Hexagonal KGeAs from first principles

This crystal was built from KGeP (P63mc; itself a constructed crystal) by replacing P by As.

VASP relaxed the cell in r2SCAN, with PBE PAW potentials (K_sv, Ge_d, As), a 500 eV cutoff, Gaussian smearing of 0.02 eV. That geometry also served for the hybrid HSE06 (VASP).

Computing times, on virtual CPUs of a shared Intel Xeon server
Method | k-points | One run
r2SCAN (VASP) | 8×8×2 | not given
TASK (GPAW) | 8×8×2 | 63 s on 2 CPUs
HSEsol (VASP) | 5×5×1 | not given
HSE06 (VASP) | 5×5×1 | not given
One run is the wall time to compute the 6-atom cell from scratch, at fixed geometry with those k-points, plus any analysis of its bands, orbitals and charges, which differs between methods.

A mobility here is the drift mobility that phonons alone allow, with no impurities, defects or alloy disorder; a Hall mobility can be 0.6 to 2 times that. It is from the Boltzmann equation at the r2SCAN geometry, with bands fitted to a separate HSE06 run and spin–orbit coupling added. The phonons and couplings are PBEsol's, as the program for them takes no meta-GGA. The phonons are adjusted to match the speeds of sound and zone-centre vibrations of r2SCAN (VASP), and PBEsol's permittivity is lowered by a rule tuned to measured ones. In tests with r2SCAN the mobility was 0.7 to 1.2 times the highest measured one for the purest crystals (Si, Ge, GaAs and InP). Across 33 crystals this ratio was typically 1.3, as it was with PBEsol, and between 0.8 and 5 in four cases out of five. A change of under about 10% can be numerical.

The crystal is hexagonal (P63mc). Its primitive cell in fractional coordinates:
a, b, c = 3.892, 3.892, 12.458 Å; α, β, γ = 90°, 90°, 120°
As 0.3333 0.6667 0.3081
As 0.6667 0.3333 0.8081
K 0.3333 0.6667 0.0038
K 0.6667 0.3333 0.5038
Ge 0 0 0.2121
Ge 0 0 0.7121

Property | r2SCAN | HSE06
Band gap (eV) | 0.61 | 0.87
Formation energy (eV/atom) | −0.401 | n/a
Volume per atom (Å³) | 27.24 | n/a
Electron mobility at 300 K (mean over directions), in cm²/(V s) | 1770 | n/a

In r2SCAN the valence edge is mainly As p and Ge p; the conduction edge is mainly Ge p and As s. TASK in the program GPAW disagrees on the band gap, giving 1.30 eV. Local-orbital PBEsol in the program PySCF disagrees on the band gap, giving 0.30 eV.

At 0 K, r2SCAN finds no imaginary vibration at the zone centre.